Relaxed crystal structures

Y2TiN2 (P63/mmc), relaxed in r2SCAN:
{"group": "P6_3/mmc", "cell": {"a": 3.437, "c": 16.176}, "sites": [["Y", "4f", "1/3", "2/3", 0.0852], ["Ti", "2b", 0, 0, 0.25], ["N", "2a", 0, 0, 0], ["N", "2c", "1/3", "2/3", 0.25]]}

Y2TiN2 (I4/mmm), relaxed in r2SCAN:
{"group": "I4/mmm", "cell": {"a": 3.487, "c": 12.899}, "sites": [["Ti", "2a", 0, 0, 0], ["N", "4e", 0, 0, 0.156], ["Y", "4e", 0, 0, 0.3432]]}

Y2TiN2 (P4/nmm), relaxed in r2SCAN:
{"group": "P4/nmm", "origin": 2, "cell": {"a": 3.47, "c": 12.918}, "sites": [["Ti", "2c", 0.25, 0.25, 0.0583], ["N", "2c", 0.25, 0.25, 0.2118], ["Y", "2c", 0.25, 0.25, 0.7789], ["Y", "2c", 0.25, 0.25, 0.4079], ["N", "2c", 0.25, 0.25, 0.596]]}

Y2TiN2 (P21/m), relaxed in r2SCAN:
{"group": "P2_1/m", "cell": {"a": 5.636, "b": 3.358, "c": 8.516, "beta": 101.21}, "sites": [["Ti", "2e", 0.1299, 0.25, 0.125], ["N", "2e", 0.2286, 0.75, 0.0005], ["N", "2e", 0.4255, 0.25, 0.3183], ["Y", "2e", 0.3791, 0.25, 0.8264], ["Y", "2e", 0.751, 0.25, 0.5507]]}

Y2TiN2 (Cmm2), relaxed in r2SCAN:
{"group": "Cmm2", "cell": {"a": 6.958, "b": 6.959, "c": 51.494}, "sites": [["Ti", "4d", 0.2845, 0, 0], ["Ti", "4e", 0, 0.2053, 0.0295], ["Ti", "4d", 0.2966, 0, 0.0581], ["Ti", "4e", 0, 0.2041, 0.0877], ["Ti", "4d", 0.2959, 0, 0.1174], ["Ti", "4e", 0, 0.2034, 0.147], ["Ti", "4d", 0.2947, 0, 0.1755], ["Ti", "4e", 0, 0.2154, 0.2051], ["N", "2b", 0, 0.5, 0.0284], ["N", "2a", 0, 0, 0.059], ["N", "2b", 0, 0.5, 0.088], ["N", "2a", 0, 0, 0.1171], ["N", "2b", 0, 0.5, 0.146], ["N", "2a", 0, 0, 0.1766], ["Y", "4d", 0.2561, 0, 0.2462], ["N", "4e", 0, 0.2473, 0.2438], ["Y", "4e", 0, 0.249, 0.2932], ["N", "4d", 0.2506, 0, 0.2919], ["Y", "4d", 0.2501, 0, 0.3398], ["N", "4e", 0, 0.2499, 0.3397], ["Y", "4e", 0, 0.25, 0.3865], ["N", "4d", 0.25, 0, 0.3875], ["Y", "4d", 0.25, 0, 0.4334], ["N", "4e", 0, 0.25, 0.4353], ["Y", "4e", 0, 0.25, 0.4801], ["N", "4d", 0.25, 0, 0.4837], ["Y", "4d", 0.25, 0, 0.5296], ["Y", "4e", 0, 0.25, 0.5787], ["Y", "4d", 0.25, 0, 0.6279], ["Y", "4e", 0, 0.25, 0.6775], ["N", "4d", 0.25, 0, 0.6738], ["Y", "4d", 0.25, 0, 0.7242], ["N", "4e", 0, 0.2499, 0.7221], ["Y", "4e", 0, 0.25, 0.7712], ["N", "4d", 0.25, 0, 0.77], ["Y", "4d", 0.25, 0, 0.8181], ["N", "4e", 0, 0.25, 0.8177], ["Y", "4e", 0, 0.2499, 0.8649], ["N", "4d", 0.25, 0, 0.8654], ["Y", "4d", 0.251, 0, 0.9117], ["N", "4e", 0, 0.2495, 0.9132], ["Y", "4e", 0, 0.2439, 0.9588], ["N", "4d", 0.2526, 0, 0.9613]]}

Y2TiN2 (Cm), relaxed in r2SCAN:
{"group": "Cm", "cell": {"a": 6.952, "b": 6.952, "c": 51.465, "beta": 90}, "sites": [["Ti", "2a", 0.2845, 0, 0], ["Ti", "2a", 0.7152, 0, -0.0003], ["Ti", "4b", 0.0002, 0.2048, 0.0293], ["Ti", "2a", 0.2963, 0, 0.0578], ["Ti", "2a", 0.7029, 0, 0.0577], ["Ti", "4b", -0.0002, 0.2041, 0.0875], ["Ti", "2a", 0.2957, 0, 0.1172], ["Ti", "2a", 0.7037, 0, 0.1173], ["Ti", "4b", -0.0003, 0.2033, 0.1469], ["Ti", "2a", 0.2947, 0, 0.1754], ["Ti", "2a", 0.7047, 0, 0.1754], ["Ti", "4b", -0.0003, 0.2154, 0.2049], ["N", "2a", 0.4996, 0, 0.0282], ["N", "2a", -0.0004, 0, 0.0589], ["N", "2a", 0.4999, 0, 0.0878], ["N", "2a", -0.0003, 0, 0.1169], ["N", "2a", 0.4997, 0, 0.1459], ["N", "2a", -0.0003, 0, 0.1765], ["Y", "2a", 0.2555, 0, 0.2457], ["Y", "2a", 0.7436, 0, 0.2455], ["N", "4b", -0.0004, 0.247, 0.244], ["Y", "4b", -0.0003, 0.2492, 0.2921], ["N", "2a", 0.2503, 0, 0.292], ["N", "2a", 0.7489, 0, 0.2922], ["Y", "2a", 0.2496, 0, 0.3394], ["Y", "2a", 0.7496, 0, 0.3374], ["N", "4b", -0.0004, 0.2499, 0.3405], ["Y", "4b", -0.0004, 0.25, 0.3866], ["N", "2a", 0.2498, 0, 0.3876], ["Y", "2a", 0.2497, 0, 0.4327], ["Y", "2a", 0.7496, 0, 0.4372], ["N", "4b", -0.0004, 0.25, 0.4351], ["Y", "4b", -0.0004, 0.25, 0.4829], ["N", "2a", 0.7497, 0, 0.4827], ["Y", "2a", 0.2496, 0, 0.5326], ["Y", "2a", 0.7496, 0, 0.5286], ["N", "4b", -0.0004, 0.25, 0.5306], ["Y", "4b", -0.0004, 0.25, 0.5783], ["N", "2a", 0.2497, 0, 0.5784], ["Y", "2a", 0.2496, 0, 0.624], ["Y", "2a", 0.7496, 0, 0.6283], ["N", "4b", -0.0004, 0.25, 0.6261], ["Y", "4b", -0.0004, 0.25, 0.674], ["N", "2a", 0.7495, 0, 0.6739], ["Y", "2a", 0.2495, 0, 0.7237], ["Y", "2a", 0.7496, 0, 0.7197], ["N", "4b", -0.0004, 0.25, 0.7218], ["Y", "4b", -0.0004, 0.25, 0.7694], ["N", "2a", 0.2495, 0, 0.7696], ["Y", "2a", 0.2497, 0, 0.8151], ["Y", "2a", 0.7495, 0, 0.8197], ["N", "4b", -0.0004, 0.2499, 0.8171], ["Y", "4b", -0.0004, 0.25, 0.8657], ["N", "2a", 0.7495, 0, 0.8647], ["Y", "2a", 0.2508, 0, 0.9145], ["Y", "2a", 0.7491, 0, 0.9125], ["N", "4b", -0.0004, 0.2492, 0.9122], ["Y", "4b", -0.0006, 0.2442, 0.9596], ["N", "2a", 0.2533, 0, 0.9603], ["N", "2a", 0.7466, 0, 0.9607]]}

Y4N3 (I4/mmm), relaxed in r2SCAN:
{"group": "I4/mmm", "cell": {"a": 4.917, "c": 9.831}, "sites": [["Y", "4c", 0, 0.5, 0], ["Y", "4e", 0, 0, 0.2609], ["N", "2b", 0, 0, 0.5], ["N", "4d", 0, 0.5, 0.25]]}

Y2TiN2 (Cm), relaxed in r2SCAN:
{"group": "Cm", "cell": {"a": 6.954, "b": 6.964, "c": 51.927, "beta": 89.99}, "sites": [["Ti", "2a", 0.2845, 0, 0], ["Ti", "2a", 0.7152, 0, 0], ["Ti", "4b", -0.0002, 0.2053, 0.0293], ["Ti", "2a", 0.2963, 0, 0.0576], ["Ti", "2a", 0.7032, 0, 0.0576], ["Ti", "4b", -0.0003, 0.2035, 0.0869], ["Ti", "2a", 0.2962, 0, 0.1161], ["Ti", "2a", 0.7031, 0, 0.1161], ["Ti", "4b", -0.0003, 0.2051, 0.1455], ["Ti", "2a", 0.2971, 0, 0.1752], ["Ti", "2a", 0.7023, 0, 0.1753], ["Ti", "4b", -0.0006, 0.2122, 0.2014], ["N", "2a", 0.4998, 0, 0.0282], ["N", "2a", -0.0002, 0, 0.0584], ["N", "2a", 0.4997, 0, 0.0871], ["N", "2a", -0.0004, 0, 0.1162], ["N", "2a", 0.4997, 0, 0.1452], ["N", "2a", -0.0003, 0, 0.174], ["N", "2a", 0.4997, 0, 0.2056], ["Y", "2a", 0.2626, 0, 0.2397], ["Y", "2a", 0.7363, 0, 0.2398], ["Y", "4b", 0.0011, 0.2504, 0.2948], ["Y", "2a", 0.2513, 0, 0.3491], ["Y", "2a", 0.7514, 0, 0.3419], ["Y", "4b", 0.0012, 0.2501, 0.3966], ["N", "2a", 0.2509, 0, 0.3946], ["Y", "2a", 0.2509, 0, 0.4434], ["Y", "2a", 0.7509, 0, 0.4455], ["N", "4b", 0.0009, 0.25, 0.4416], ["Y", "4b", 0.0008, 0.25, 0.491], ["N", "2a", 0.2509, 0, 0.4896], ["N", "2a", 0.7509, 0, 0.4895], ["Y", "2a", 0.2508, 0, 0.5376], ["Y", "2a", 0.7508, 0, 0.5379], ["N", "4b", 0.0008, 0.25, 0.5367], ["Y", "4b", 0.0007, 0.25, 0.5846], ["N", "2a", 0.2507, 0, 0.584], ["N", "2a", 0.7507, 0, 0.5839], ["Y", "2a", 0.2506, 0, 0.6314], ["Y", "2a", 0.7506, 0, 0.6314], ["N", "4b", 0.0006, 0.25, 0.6311], ["Y", "4b", 0.0005, 0.25, 0.6783], ["N", "2a", 0.2505, 0, 0.6782], ["N", "2a", 0.7505, 0, 0.6781], ["Y", "2a", 0.2504, 0, 0.7252], ["Y", "2a", 0.7504, 0, 0.7252], ["N", "4b", 0.0004, 0.25, 0.7252], ["Y", "4b", 0.0003, 0.25, 0.772], ["N", "2a", 0.2503, 0, 0.7723], ["N", "2a", 0.7503, 0, 0.7723], ["Y", "2a", 0.2502, 0, 0.8189], ["Y", "2a", 0.7502, 0, 0.8189], ["N", "4b", 0.0002, 0.25, 0.8194], ["Y", "4b", 0.0001, 0.2499, 0.8656], ["N", "2a", 0.25, 0, 0.8666], ["N", "2a", 0.7502, 0, 0.8666], ["Y", "2a", 0.2512, 0, 0.9122], ["Y", "2a", 0.7489, 0, 0.9122], ["N", "4b", 0, 0.2497, 0.914], ["Y", "4b", -0.0001, 0.2436, 0.9591], ["N", "2a", 0.2521, 0, 0.9617], ["N", "2a", 0.7477, 0, 0.9617]]}

Y2TiN2 (P21/m), relaxed in r2SCAN:
{"group": "P2_1/m", "cell": {"a": 5.735, "b": 3.336, "c": 8.733, "beta": 75.4}, "sites": [["Ti", "2e", 0.1965, 0.25, 0.2156], ["N", "2e", 1.0008, 0.75, 0.3179], ["N", "2e", 0.4729, 0.25, 0.3218], ["Y", "2e", 0.2909, 0.25, 0.8398], ["Y", "2e", 0.7504, 0.25, 0.4939]]}

Sc2TiN2 (P21/m), relaxed in r2SCAN:
{"group": "P2_1/m", "cell": {"a": 5.421, "b": 3.143, "c": 7.831, "beta": 102.22}, "sites": [["Ti", "2e", -0.0105, 0.25, 0.1802], ["N", "2e", 0.8701, 0.75, 0.3202], ["N", "2e", 0.3565, 0.25, 0.3275], ["Sc", "2e", 0.5212, 0.25, 0.8259], ["Sc", "2e", 0.7514, 0.25, 0.4983]]}

Y2TiN2 (P1), relaxed in r2SCAN:
{"group": "P1", "cell": {"a": 5.984, "b": 5.986, "c": 30.109, "alpha": 88.68, "beta": 88.09, "gamma": 60.1}, "sites": [["Y", "1a", 0, 0, 0], ["Y", "1a", 0.0107, 0.3401, 0.907], ["Y", "1a", 0.2514, 0.3102, 0.5595], ["Y", "1a", 0.2655, 0.6459, 0.4663], ["Y", "1a", 0.279, 0.9833, 0.3734], ["Y", "1a", 0.2926, 0.3206, 0.28], ["Y", "1a", 0.3062, 0.6581, 0.1865], ["Y", "1a", 0.3198, 0.9956, 0.0931], ["Y", "1a", 0.3335, 0.3333, 0.9999], ["Y", "1a", 0.3487, 0.6713, 0.9065], ["Y", "1a", 0.5845, 0.642, 0.5596], ["Y", "1a", 0.5987, 0.9791, 0.4665], ["Y", "1a", 0.6124, 0.3165, 0.3734], ["Y", "1a", 0.6259, 0.654, 0.28], ["Y", "1a", 0.6395, 0.9914, 0.1865], ["Y", "1a", 0.6531, 0.3287, 0.0932], ["Y", "1a", 0.6663, 0.6657, 0.0002], ["Y", "1a", 0.6807, 0.0013, 0.9077], ["Y", "1a", 0.9205, 0.9728, 0.5594], ["Y", "1a", 0.9321, 0.3125, 0.4665], ["Y", "1a", 0.9457, 0.6499, 0.3734], ["Y", "1a", 0.9592, 0.9873, 0.28], ["Y", "1a", 0.9728, 0.3247, 0.1865], ["Y", "1a", 0.9863, 0.6622, 0.0931], ["Ti", "1a", 0.2062, 0.6339, 0.8092], ["Ti", "1a", 0.2229, 0.1189, 0.8116], ["Ti", "1a", 0.2297, 0.1307, 0.6571], ["Ti", "1a", 0.2324, 0.6455, 0.6528], ["Ti", "1a", 0.3924, 0.8059, 0.7346], ["Ti", "1a", 0.3981, 0.3022, 0.7322], ["Ti", "1a", 0.6964, 0.6464, 0.8135], ["Ti", "1a", 0.7101, 0.1385, 0.8097], ["Ti", "1a", 0.7221, 0.1622, 0.6569], ["Ti", "1a", 0.7479, 0.6393, 0.6572], ["Ti", "1a", 0.8825, 0.8221, 0.7324], ["Ti", "1a", 0.8866, 0.3038, 0.7328], ["N", "1a", 0.0085, 0.6677, 0.949], ["N", "1a", 0.051, 0.9741, 0.7735], ["N", "1a", 0.2583, 0.9767, 0.5174], ["N", "1a", 0.272, 0.3144, 0.4223], ["N", "1a", 0.2857, 0.6519, 0.3277], ["N", "1a", 0.2994, 0.9893, 0.2333], ["N", "1a", 0.3132, 0.3268, 0.1389], ["N", "1a", 0.3269, 0.6644, 0.0443], ["N", "1a", 0.3396, 0.0026, 0.9491], ["N", "1a", 0.5505, 0.9712, 0.7725], ["N", "1a", 0.5525, 0.4727, 0.7734], ["N", "1a", 0.5913, 0.3101, 0.5176], ["N", "1a", 0.6052, 0.6476, 0.4223], ["N", "1a", 0.619, 0.9851, 0.3277], ["N", "1a", 0.6327, 0.3226, 0.2333], ["N", "1a", 0.6465, 0.66, 0.1389], ["N", "1a", 0.6602, 0.9972, 0.0443], ["N", "1a", 0.6741, 0.3346, 0.9495], ["N", "1a", 0.9249, 0.6437, 0.5173], ["N", "1a", 0.9386, 0.981, 0.4223], ["N", "1a", 0.9523, 0.3185, 0.3277], ["N", "1a", 0.9661, 0.656, 0.2333], ["N", "1a", 0.9798, 0.9934, 0.1389], ["N", "1a", 0.9934, 0.3311, 0.0443]]}

Y2TiN2 (Cmm2), relaxed in r2SCAN:
{"group": "Cmm2", "cell": {"a": 6.975, "b": 6.973, "c": 51.517}, "sites": [["Ti", "4d", 0.2865, 0, 0], ["Ti", "4e", 0, 0.2027, 0.0268], ["Ti", "4d", 0.2955, 0, 0.0566], ["Ti", "4e", 0, 0.2028, 0.0862], ["Ti", "4d", 0.2974, 0, 0.1153], ["Ti", "4e", 0, 0.205, 0.1448], ["Ti", "4d", 0.2977, 0, 0.1748], ["Ti", "4e", 0, 0.2116, 0.2012], ["N", "2a", 0, 0, 0.9964], ["N", "2b", 0, 0.5, 0.0276], ["N", "2a", 0, 0, 0.0568], ["N", "2b", 0, 0.5, 0.086], ["N", "2a", 0, 0, 0.1155], ["N", "2b", 0, 0.5, 0.1447], ["N", "2a", 0, 0, 0.1736], ["N", "2b", 0, 0.5, 0.2054], ["Y", "4d", 0.2636, 0, 0.2398], ["Y", "4e", 0, 0.2502, 0.2954], ["Y", "4d", 0.2499, 0, 0.3446], ["Y", "4e", 0, 0.25, 0.3941], ["N", "4d", 0.25, 0, 0.3903], ["Y", "4d", 0.25, 0, 0.4407], ["N", "4e", 0, 0.25, 0.4387], ["Y", "4e", 0, 0.25, 0.4877], ["N", "4d", 0.25, 0, 0.4864], ["Y", "4d", 0.25, 0, 0.5348], ["N", "4e", 0, 0.25, 0.534], ["Y", "4e", 0, 0.25, 0.5819], ["N", "4d", 0.25, 0, 0.5815], ["Y", "4d", 0.25, 0, 0.629], ["N", "4e", 0, 0.25, 0.6289], ["Y", "4e", 0, 0.25, 0.6762], ["N", "4d", 0.25, 0, 0.6764], ["Y", "4d", 0.25, 0, 0.7233], ["N", "4e", 0, 0.25, 0.7238], ["Y", "4e", 0, 0.25, 0.7705], ["N", "4d", 0.2501, 0, 0.7713], ["Y", "4d", 0.25, 0, 0.8176], ["N", "4e", 0, 0.2499, 0.8188], ["Y", "4e", 0, 0.2498, 0.8647], ["N", "4d", 0.2499, 0, 0.8665], ["Y", "4d", 0.2513, 0, 0.9113], ["N", "4e", 0, 0.2508, 0.9143], ["Y", "4e", 0, 0.2354, 0.9614]]}

Y2TiN2 (Pbcm), relaxed in r2SCAN:
{"group": "Pbcm", "cell": {"a": 51.148, "b": 4.913, "c": 4.864}, "sites": [["Ti", "4d", 0.0143, 0.0753, 0.25], ["Ti", "4d", 0.0429, 0.573, 0.25], ["Ti", "4d", 0.0715, 0.0715, 0.25], ["Ti", "4d", 0.1004, 0.5422, 0.25], ["N", "4d", 0.1392, 0.5029, 0.25], ["Y", "4d", 0.142, 0.0091, 0.25], ["N", "4d", 0.1879, 0, 0.25], ["Y", "4d", 0.1898, 0.5013, 0.25], ["N", "4d", 0.2361, 0.4996, 0.25], ["Y", "4d", 0.2373, 0.0001, 0.25], ["N", "4d", 0.2842, -0.0002, 0.25], ["Y", "4d", 0.285, 0.5, 0.25], ["N", "4d", 0.3322, 0.4999, 0.25], ["Y", "4d", 0.3327, 0, 0.25], ["N", "4d", 0.3802, 0, 0.25], ["Y", "4d", 0.3805, 0.5, 0.25], ["N", "4d", 0.4281, 0.5, 0.25], ["Y", "4d", 0.4283, 0, 0.25], ["N", "4d", 0.476, 0, 0.25], ["Y", "4d", 0.4761, 0.5, 0.25]]}

Y2TiN2 (Pnma), relaxed in r2SCAN:
{"group": "Pnma", "cell": {"a": 6.482, "b": 5.024, "c": 9.658}, "sites": [["Y", "4c", 0.8278, 0.25, 0.0664], ["Y", "4c", 0.4463, 0.25, 0.7817], ["Ti", "4c", 0.3, 0.25, 0.1178], ["N", "4c", 0.0672, 0.25, 0.2547], ["N", "4c", 0.1577, 0.25, 0.9384]]}

Y2TiN2 (P-3m1), relaxed in r2SCAN:
{"group": "P-3m1", "cell": {"a": 3.323, "c": 8.236}, "sites": [["Ti", "1a", 0, 0, 0], ["N", "2d", "1/3", "2/3", 0.1405], ["Y", "2d", "1/3", "2/3", 0.6996]]}

Y2TiN2 (C2), relaxed in r2SCAN:
{"group": "C2", "cell": {"a": 51.87, "b": 4.898, "c": 4.918, "beta": 95.44}, "sites": [["Y", "4c", 0.0234, 0.0001, 0.2733], ["Y", "4c", 0.0267, 0.5, 0.7766], ["Y", "4c", 0.0722, 0, 0.8221], ["Y", "4c", 0.0743, 0.5001, 0.3241], ["Y", "4c", 0.1193, 0.0007, 0.37], ["Y", "4c", 0.1195, 0.4993, 0.8687], ["Y", "4c", 0.1658, 0.5055, 0.4101], ["Y", "4c", 0.1656, 0.9948, 0.9211], ["Ti", "4c", 0.2065, 0.0307, 0.4887], ["Ti", "4c", 0.2066, 0.4693, 0.9243], ["Ti", "4c", 0.2366, 0.5442, 0.4406], ["Ti", "4c", 0.2366, 0.9558, 0.0324], ["N", "4c", 0.0236, 0.9997, 0.7736], ["N", "4c", 0.071, 0.0003, 0.3211], ["N", "4c", 0.0712, 0.4998, 0.8209], ["N", "4c", 0.1193, 0.5008, 0.3684], ["N", "4c", 0.1194, 0.9993, 0.8702], ["N", "4c", 0.1674, 0.0031, 0.4203], ["N", "4c", 0.1674, 0.497, 0.9141], ["N", "4c", 0.2337, 0.25, 0.7337]]}
